Relaxed structures from a DFT study of Ge on C's site next to interstitial H in C (Fd-3m)

They can include metastable forms, forms that only their symmetry keeps from distorting, and reference structures, such as a clean host or a free molecule. Many lattices were held, and may come from another functional. Learned potentials proposed many of the starting structures, and made any amorphous part.

A supercell with the defect (215 C, 1 Ge and 1 H atoms, charge +1), relaxed in r2SCAN:
217
Lattice="0 0 10.6793 0 -10.6793 0 10.6793 0 0" pbc="T T T"
C 0.417 -10.211 0.439
C 3.987 -10.188 0.406
C 7.576 -10.219 0.444
C 5.784 -8.45 0.442
C 9.34 -8.452 0.444
C 2.214 -8.441 0.437
C 0.428 -6.686 0.441
C 4.004 -6.678 0.444
C 7.58 -6.69 0.447
C 2.182 -4.934 0.428
C 9.346 -4.897 0.445
C 0.435 -3.112 0.442
Ge 4.008 -3.115 0.447
C 7.572 -3.117 0.448
C 2.147 -1.278 0.419
C 5.811 -1.293 0.427
C 9.341 -1.331 0.444
C 5.828 -4.935 0.465
C 3.101 -9.319 1.324
C 6.675 -9.34 1.334
C 10.221 -9.333 1.333
C 1.326 -7.56 1.333
C 4.896 -7.566 1.336
C 8.46 -7.572 1.335
C 3.115 -5.794 1.335
C 6.707 -5.818 1.339
C 10.232 -5.787 1.336
C 1.323 -4.001 1.332
C 8.463 -4.01 1.34
C 6.69 -2.229 1.348
C 10.228 -2.221 1.336
C 1.286 -0.405 1.323
C 4.869 -0.379 1.291
C 8.456 -0.441 1.336
C 2.935 -2.067 1.419
C 5.032 -4.137 1.482
C 3.805 -1.113 2.106
C 2.19 -10.195 2.213
C 5.774 -10.227 2.225
C 9.34 -10.23 2.227
C 7.566 -8.457 2.227
C 0.436 -8.447 2.224
C 4.001 -8.448 2.224
C 2.223 -6.675 2.226
C 5.793 -6.69 2.233
C 9.35 -6.681 2.228
C 0.444 -4.894 2.226
C 7.597 -4.921 2.235
C 9.348 -3.116 2.228
C 0.426 -1.324 2.228
C 7.571 -1.337 2.229
C 4.026 -4.94 2.27
C 5.885 -3.192 2.293
C 2.18 -3.084 2.263
H 4.63 -1.865 2.399
C 1.32 -9.328 3.117
C 4.892 -9.338 3.118
C 8.452 -9.346 3.116
C 3.113 -7.565 3.118
C 6.679 -7.573 3.12
C 10.235 -7.564 3.117
C 1.337 -5.782 3.114
C 4.899 -5.821 3.15
C 8.472 -5.8 3.123
C 3.125 -4.003 3.122
C 10.235 -4.006 3.12
C 1.302 -2.221 3.143
C 8.464 -2.228 3.123
C 6.673 -0.454 3.112
C 3.087 -0.388 3.146
C 10.226 -0.439 3.118
C 6.747 -4.049 3.165
C 5.062 -2.391 3.289
C 0.44 -10.231 4.005
C 4.006 -10.218 4.016
C 7.563 -10.237 4.005
C 2.222 -8.451 4.006
C 5.787 -8.457 4.009
C 9.345 -8.457 4.006
C 0.447 -6.675 4.005
C 4.008 -6.692 4.022
C 7.572 -6.685 4.011
C 2.227 -4.893 4.008
C 5.804 -4.923 4.031
C 9.354 -4.902 4.011
C 0.432 -3.112 4.02
C 4.018 -3.146 4.041
C 7.601 -3.13 4.032
C 2.216 -1.331 4.014
C 5.82 -1.348 4.041
C 9.345 -1.334 4.009
C 3.114 -9.338 4.9
C 6.675 -9.347 4.894
C 10.233 -9.343 4.896
C 1.334 -7.563 4.894
C 4.896 -7.574 4.903
C 8.458 -7.57 4.898
C 3.117 -5.789 4.899
C 6.686 -5.802 4.91
C 10.24 -5.788 4.897
C 1.334 -4.004 4.897
C 4.911 -4.036 4.928
C 8.475 -4.013 4.911
C 3.121 -2.221 4.9
C 6.709 -2.239 4.928
C 10.23 -2.225 4.903
C 1.331 -0.44 4.9
C 4.895 -0.45 4.9
C 8.456 -0.446 4.896
C 2.223 -10.232 5.784
C 5.788 -10.234 5.783
C 9.344 -10.233 5.784
C 0.444 -8.454 5.783
C 4.005 -8.455 5.784
C 7.566 -8.458 5.786
C 2.223 -6.677 5.782
C 5.79 -6.684 5.792
C 9.347 -6.678 5.786
C 0.446 -4.897 5.784
C 4.008 -4.909 5.797
C 7.574 -4.903 5.793
C 2.226 -3.116 5.784
C 5.798 -3.125 5.802
C 9.352 -3.117 5.791
C 0.443 -1.333 5.785
C 4.007 -1.335 5.788
C 7.58 -1.336 5.796
C 1.332 -9.343 6.672
C 4.894 -9.339 6.667
C 8.455 -9.345 6.674
C 3.114 -7.57 6.666
C 6.677 -7.568 6.678
C 10.234 -7.565 6.674
C 1.333 -5.788 6.669
C 4.898 -5.795 6.679
C 8.458 -5.789 6.679
C 3.115 -4.008 6.673
C 6.685 -4.012 6.683
C 10.232 -4.006 6.671
C 1.333 -2.223 6.67
C 4.9 -2.225 6.676
C 8.468 -2.227 6.676
C 3.114 -0.44 6.671
C 6.68 -0.443 6.672
C 10.234 -0.443 6.673
C 4.006 -10.218 7.546
C 0.432 -3.117 7.55
C 0.441 -10.232 7.56
C 7.566 -10.232 7.563
C 2.221 -8.452 7.557
C 5.787 -8.454 7.562
C 9.343 -8.454 7.563
C 0.443 -6.675 7.562
C 4.003 -6.689 7.551
C 7.566 -6.677 7.567
C 2.219 -4.9 7.552
C 5.788 -4.9 7.568
C 9.345 -4.898 7.565
C 4.005 -3.115 7.56
C 7.583 -3.114 7.556
C 2.222 -1.332 7.558
C 5.792 -1.329 7.554
C 9.346 -1.333 7.563
C 3.111 -9.334 8.442
C 1.329 -7.566 8.448
C 4.894 -7.563 8.448
C 3.113 -5.811 8.426
C 1.306 -4.005 8.425
C 4.894 -4.004 8.447
C 3.113 -2.224 8.441
C 6.705 -2.224 8.428
C 10.228 -2.223 8.448
C 1.329 -0.441 8.446
C 4.894 -0.413 8.422
C 6.678 -9.339 8.45
C 10.231 -9.343 8.451
C 8.454 -7.564 8.454
C 6.676 -5.786 8.459
C 10.229 -5.788 8.452
C 8.459 -4.006 8.455
C 8.457 -0.44 8.452
C 2.215 -10.221 9.329
C 5.788 -10.219 9.335
C 9.341 -10.23 9.34
C 0.438 -8.452 9.338
C 7.566 -8.452 9.342
C 4.001 -8.443 9.332
C 2.216 -6.682 9.336
C 5.786 -6.676 9.345
C 9.342 -6.676 9.342
C 0.432 -4.899 9.338
C 3.988 -4.933 9.306
C 7.569 -4.896 9.346
C 2.182 -3.13 9.301
C 5.825 -3.097 9.305
C 9.344 -3.114 9.343
C 0.432 -1.33 9.333
C 4.017 -1.29 9.297
C 7.574 -1.329 9.341
C 2.981 -4.133 10.108
C 5.02 -2.09 10.1
C 1.324 -9.334 10.227
C 4.893 -9.322 10.215
C 8.457 -9.337 10.234
C 3.109 -7.561 10.227
C 6.678 -7.566 10.234
C 10.225 -7.568 10.233
C 1.303 -5.811 10.233
C 4.894 -5.793 10.237
C 8.457 -5.788 10.236
C 6.685 -4.004 10.238
C 10.229 -4.006 10.232
C 1.308 -2.221 10.218
C 8.457 -2.222 10.234
C 3.102 -0.42 10.212
C 6.7 -0.413 10.236
C 10.224 -0.438 10.229

A supercell with the defect (215 C and 1 Ge atoms), relaxed in r2SCAN:
216
Lattice="0 0 10.6793 0 -10.6793 0 10.6793 0 0" pbc="T T T"
C 0.43 -10.219 0.447
C 4.005 -10.227 0.445
C 7.58 -10.219 0.442
C 2.223 -8.455 0.445
C 5.787 -8.454 0.445
C 9.345 -8.455 0.445
C 0.43 -6.69 0.443
C 4.005 -6.682 0.445
C 7.58 -6.69 0.447
C 2.184 -4.936 0.427
C 9.345 -4.897 0.445
C 0.438 -3.115 0.445
Ge 4.005 -3.115 0.445
C 7.572 -3.115 0.445
C 5.826 -1.294 0.427
C 9.345 -1.333 0.445
C 5.826 -4.936 0.462
C 2.184 -1.294 0.463
C 3.113 -9.34 1.337
C 6.679 -9.341 1.335
C 10.228 -9.338 1.335
C 1.331 -7.567 1.335
C 4.897 -7.569 1.337
C 8.461 -7.571 1.335
C 3.115 -5.796 1.335
C 6.705 -5.815 1.336
C 10.231 -5.788 1.335
C 1.324 -4.004 1.335
C 8.459 -4.007 1.337
C 6.685 -2.225 1.335
C 10.23 -2.223 1.337
C 1.305 -0.415 1.336
C 4.894 -0.434 1.335
C 8.458 -0.441 1.335
C 5.027 -4.137 1.467
C 2.982 -2.092 1.467
C 2.219 -10.221 2.231
C 5.786 -10.231 2.226
C 9.343 -10.232 2.227
C 0.442 -8.453 2.227
C 4.005 -8.454 2.227
C 7.568 -8.456 2.227
C 2.224 -6.678 2.226
C 5.791 -6.687 2.231
C 9.346 -6.677 2.227
C 0.442 -4.896 2.226
C 7.578 -4.901 2.231
C 9.345 -3.115 2.227
C 0.432 -1.328 2.231
C 7.568 -1.334 2.226
C 4.023 -4.936 2.266
C 2.184 -3.097 2.266
C 5.826 -3.133 2.266
C 3.987 -1.294 2.266
C 1.331 -9.339 3.119
C 4.895 -9.341 3.119
C 8.454 -9.345 3.116
C 3.114 -7.567 3.119
C 6.678 -7.57 3.119
C 10.235 -7.564 3.116
C 1.335 -5.784 3.115
C 4.895 -5.815 3.145
C 8.46 -5.788 3.119
C 3.115 -4.004 3.126
C 6.705 -4.005 3.145
C 10.231 -4.005 3.119
C 1.305 -2.224 3.145
C 4.894 -2.225 3.126
C 8.458 -2.224 3.119
C 3.114 -0.415 3.145
C 6.675 -0.445 3.115
C 10.229 -0.441 3.119
C 0.443 -10.232 4.007
C 4.003 -10.219 4.02
C 7.565 -10.234 4.005
C 2.223 -8.453 4.007
C 5.787 -8.456 4.007
C 9.345 -8.455 4.006
C 0.445 -6.675 4.005
C 4.007 -6.69 4.02
C 7.567 -6.677 4.007
C 2.224 -4.896 4.008
C 5.791 -4.901 4.018
C 9.346 -4.897 4.007
C 0.43 -3.113 4.02
C 4.005 -3.115 4.012
C 7.58 -3.117 4.02
C 2.219 -1.328 4.018
C 5.786 -1.334 4.008
C 9.343 -1.333 4.007
C 3.115 -9.338 4.901
C 6.676 -9.344 4.894
C 10.233 -9.343 4.896
C 1.334 -7.564 4.894
C 4.895 -7.571 4.901
C 8.455 -7.565 4.896
C 3.114 -5.788 4.898
C 6.678 -5.788 4.9
C 10.235 -5.786 4.894
C 1.331 -4.005 4.898
C 4.897 -4.007 4.899
C 8.461 -4.005 4.901
C 3.113 -2.222 4.899
C 6.679 -2.224 4.898
C 10.228 -2.224 4.901
C 1.331 -0.441 4.9
C 4.895 -0.441 4.898
C 8.454 -0.444 4.894
C 2.223 -10.232 5.786
C 5.787 -10.232 5.783
C 9.345 -10.233 5.784
C 0.444 -8.455 5.784
C 4.005 -8.455 5.784
C 7.566 -8.455 5.784
C 2.223 -6.677 5.783
C 5.787 -6.677 5.786
C 9.345 -6.676 5.784
C 0.442 -4.897 5.783
C 4.005 -4.897 5.784
C 7.568 -4.897 5.786
C 2.223 -3.115 5.784
C 5.787 -3.115 5.784
C 9.345 -3.115 5.784
C 0.442 -1.333 5.786
C 4.005 -1.333 5.784
C 7.568 -1.333 5.783
C 1.334 -9.345 6.675
C 4.895 -9.338 6.668
C 8.455 -9.343 6.674
C 3.115 -7.571 6.668
C 6.676 -7.564 6.675
C 10.233 -7.565 6.674
C 1.331 -5.788 6.669
C 4.895 -5.789 6.671
C 8.454 -5.786 6.675
C 3.113 -4.007 6.67
C 6.679 -4.005 6.672
C 10.228 -4.005 6.668
C 1.331 -2.224 6.671
C 4.897 -2.222 6.67
C 8.461 -2.224 6.668
C 3.114 -0.441 6.671
C 6.678 -0.441 6.669
C 10.235 -0.444 6.675
C 4.007 -10.219 7.549
C 4.003 -6.69 7.549
C 0.43 -3.117 7.549
C 7.58 -3.112 7.549
C 0.445 -10.234 7.564
C 7.567 -10.232 7.562
C 2.223 -8.456 7.561
C 5.787 -8.453 7.561
C 9.345 -8.455 7.563
C 0.443 -6.677 7.562
C 7.565 -6.675 7.564
C 2.219 -4.901 7.551
C 5.786 -4.896 7.561
C 9.343 -4.897 7.561
C 4.005 -3.115 7.557
C 2.224 -1.334 7.561
C 5.791 -1.328 7.551
C 9.346 -1.333 7.561
C 3.114 -5.814 8.424
C 1.305 -4.005 8.424
C 4.894 -4.004 8.443
C 3.115 -2.225 8.443
C 6.705 -2.224 8.424
C 4.895 -0.415 8.424
C 3.114 -9.341 8.451
C 6.678 -9.339 8.451
C 10.235 -9.345 8.453
C 1.331 -7.57 8.451
C 4.895 -7.567 8.45
C 8.454 -7.564 8.453
C 6.675 -5.784 8.454
C 10.229 -5.788 8.451
C 8.457 -4.005 8.45
C 10.231 -2.224 8.45
C 1.335 -0.445 8.454
C 8.46 -0.441 8.451
C 2.224 -10.231 9.343
C 5.791 -10.221 9.338
C 9.346 -10.232 9.342
C 0.442 -8.456 9.342
C 4.005 -8.455 9.342
C 7.568 -8.453 9.342
C 2.219 -6.688 9.338
C 5.786 -6.678 9.343
C 9.343 -6.677 9.342
C 0.432 -4.901 9.338
C 3.987 -4.936 9.303
C 7.568 -4.896 9.343
C 2.184 -3.133 9.303
C 5.826 -3.097 9.303
C 9.345 -3.115 9.342
C 0.442 -1.334 9.343
C 4.023 -1.294 9.303
C 7.578 -1.328 9.338
C 2.983 -4.137 10.102
C 5.027 -2.093 10.102
C 1.331 -9.341 10.234
C 4.897 -9.34 10.232
C 8.461 -9.338 10.234
C 3.113 -7.569 10.232
C 6.679 -7.567 10.234
C 10.228 -7.571 10.234
C 1.305 -5.814 10.233
C 4.894 -5.796 10.235
C 8.457 -5.788 10.234
C 6.685 -4.004 10.235
C 10.23 -4.007 10.232
C 1.324 -2.225 10.235
C 8.459 -2.222 10.232
C 3.115 -0.434 10.235
C 6.705 -0.415 10.234
C 10.231 -0.441 10.234
